Relaxed surfaces of AlGa2Ni3 (P-3m1)

Miller indices refer to the conventional cell with roughly a = 4.1 Å, c = 5.0 Å. A slab's termination, or an adsorbate's site, needn't be the most stable one. Unless it was free, the lattice is the bulk crystal's, which may come from another functional.

A (01-12) slab (6 Al, 12 Ga and 18 Ni atoms), relaxed in r2SCAN:
36
Lattice="4.0607 0 0 0 8.6158 0 0 0 24.1825" pbc="T T F"
Ga 2.03 2.886 6.837
Al 2.03 5.742 6.943
Ga 2.03 8.607 6.896
Ni 0 1.444 7.111
Ni 0 4.275 7.138
Ni 0 7.205 7.111
Al 0 0.008 9.032
Ga 0 5.758 9.01
Ni 2.03 1.443 9.054
Ga 0 2.849 9.065
Ni 2.03 4.302 9.072
Ni 2.03 7.178 9.079
Ni 0 4.318 11.041
Ga 2.03 0.018 11.06
Ni 0 1.426 11.083
Al 2.03 2.87 11.083
Ga 2.03 5.724 11.107
Ni 0 7.177 11.058
Ni 2.03 1.435 13.124
Ga 0 2.888 13.076
Ni 2.03 4.295 13.141
Al 0 5.742 13.1
Ni 2.03 7.187 13.1
Ga 0 8.595 13.123
Ni 0 1.434 15.104
Ni 0 4.31 15.111
Ga 2.03 5.763 15.117
Ni 0 7.169 15.128
Ga 2.03 2.854 15.172
Al 2.03 8.605 15.151
Ni 2.03 4.338 17.045
Ni 2.03 1.407 17.071
Ni 2.03 7.169 17.072
Al 0 2.871 17.239
Ga 0 0.005 17.287
Ga 0 5.726 17.345

A (11-20) slab (6 Al, 12 Ga and 18 Ni atoms), relaxed in r2SCAN:
36
Lattice="4.9764 0 0 0 7.0333 0 0 0 24.1316" pbc="T T F"
Ga 3.332 1.19 6.84
Ga 1.644 5.844 6.84
Al 0 3.517 6.918
Ni 0.838 1.148 7.081
Ni 2.488 3.517 7.116
Ni 4.138 5.885 7.081
Al 0 0 9.007
Ni 2.488 0 9.05
Ga 1.629 2.334 9.011
Ni 4.13 2.342 9.039
Ni 0.847 4.691 9.039
Ga 3.347 4.699 9.011
Ni 0.846 1.173 11.036
Ni 2.488 3.517 11.035
Ni 4.13 5.86 11.036
Ga 3.346 1.172 11.059
Al 0 3.517 11.054
Ga 1.63 5.861 11.059
Al 0 0 13.078
Ni 2.488 0 13.097
Ga 1.63 2.345 13.072
Ni 4.13 2.344 13.096
Ni 0.846 4.69 13.096
Ga 3.346 4.689 13.072
Ni 0.847 1.175 15.093
Ga 3.347 1.182 15.121
Al 0 3.517 15.125
Ni 2.488 3.517 15.082
Ga 1.629 5.851 15.121
Ni 4.13 5.859 15.093
Ni 2.488 0 17.016
Ni 4.138 2.369 17.051
Ni 0.838 4.665 17.051
Al 0 0 17.213
Ga 1.644 2.327 17.292
Ga 3.332 4.706 17.292

A (0001) slab (6 Al, 12 Ga and 18 Ni atoms), relaxed in r2SCAN:
36
Lattice="4.0607 0 0 0 7.0333 0 0 0 28.9092" pbc="T T F"
Ni 0 0.03 7.356
Ga 2.03 5.846 7.725
Ga 0 2.369 7.782
Ni 0 4.726 8.639
Ni 2.03 1.164 8.654
Al 2.03 3.537 9.335
Al 0 0.009 9.605
Ni 0 2.403 10.258
Ni 2.03 5.83 10.328
Ga 2.03 1.184 11.101
Ga 0 4.687 11.11
Ni 2.03 3.518 11.933
Ni 0 7.015 12.04
Ga 0 2.348 12.79
Ga 2.03 5.848 12.808
Ni 2.03 1.16 13.624
Ni 0 4.693 13.643
Al 2.03 3.505 14.418
Al 0 0.012 14.491
Ni 0 2.357 15.285
Ni 2.03 5.857 15.266
Ga 2.03 1.169 16.119
Ga 0 4.702 16.101
Ni 2.03 3.535 16.869
Ni 0 7.032 16.977
Ga 0 2.333 17.808
Ga 2.03 5.862 17.799
Ni 0 4.72 18.581
Ni 2.03 1.113 18.651
Al 2.03 3.507 19.304
Al 0 7.012 19.575
Ni 0 2.353 20.256
Ni 2.03 5.824 20.271
Ga 2.03 1.147 21.127
Ga 0 4.704 21.185
Ni 2.03 3.487 21.553

A (10-10) slab (8 Al, 16 Ga and 24 Ni atoms), relaxed in r2SCAN:
48
Lattice="4.9764 0 0 0 8.1213 0 0 0 28.0465" pbc="T T F"
Al 4.974 0 7.133
Ni 2.439 0 7.394
Ga 3.413 2.077 8.007
Ga 3.413 6.045 8.007
Ni 0.901 1.945 8.298
Ni 0.901 6.177 8.298
Ga 1.753 4.061 9.061
Ni 4.286 4.061 9.21
Ni 4.111 0 9.507
Ga 1.619 0 9.56
Al 0.04 2.051 10.52
Ni 2.562 2.109 10.469
Ni 2.562 6.013 10.469
Al 0.04 6.07 10.52
Ni 1.026 4.061 11.553
Ga 3.491 4.061 11.605
Ga 3.216 0 11.749
Ni 0.661 0 11.823
Ga 1.62 2.032 12.826
Ga 1.62 6.089 12.826
Ni 4.093 2.012 12.862
Ni 4.093 6.109 12.862
Al 0.087 4.061 13.916
Ni 2.591 4.061 13.948
Ni 2.385 0 14.098
Al 4.889 0 14.131
Ni 0.883 2.048 15.185
Ga 3.357 2.028 15.221
Ni 0.883 6.073 15.185
Ga 3.357 6.093 15.221
Ni 4.316 4.061 16.223
Ga 1.761 4.061 16.298
Ga 1.486 0 16.442
Ni 3.95 0 16.493
Al 4.937 2.009 17.527
Al 4.937 6.112 17.527
Ni 2.415 1.952 17.578
Ni 2.415 6.169 17.578
Ni 0.865 4.061 18.539
Ga 3.358 4.061 18.487
Ni 0.69 0 18.836
Ga 3.223 0 18.985
Ni 4.076 2.116 19.748
Ni 4.076 6.005 19.748
Ga 1.563 1.984 20.039
Ga 1.563 6.137 20.039
Ni 2.538 4.061 20.653
Al 0.003 4.061 20.913
